Relaxed crystal structures

CdIn2GeN4 (Pmn21), relaxed in HSE06:
{"group": "Pmn2_1", "cell": {"a": 6.973, "b": 5.87, "c": 5.566}, "sites": [["Cd", "2a", 0, 0.8405, 0.99], ["Ge", "2a", 0, 0.1782, 0.4943], ["In", "4b", 0.2521, 0.3253, -0.0071], ["N", "2a", 0, 0.8735, 0.3978], ["N", "2a", 0, 0.1944, 0.828], ["N", "4b", 0.2185, 0.3258, 0.3787]]}

Ba3GeI2 (C2/m), relaxed in HSE06:
{"group": "C2/m", "cell": {"a": 8.652, "b": 14.958, "c": 8.845, "beta": 109.02}, "sites": [["Ge", "4g", 0, 0.1676, 0], ["I", "2b", 0, 0.5, 0], ["I", "2c", 0, 0, 0.5], ["I", "4h", 0, 0.6557, 0.5], ["Ba", "4i", 0.2049, 0, 0.21], ["Ba", "8j", 0.2552, 0.3164, 0.2133]]}
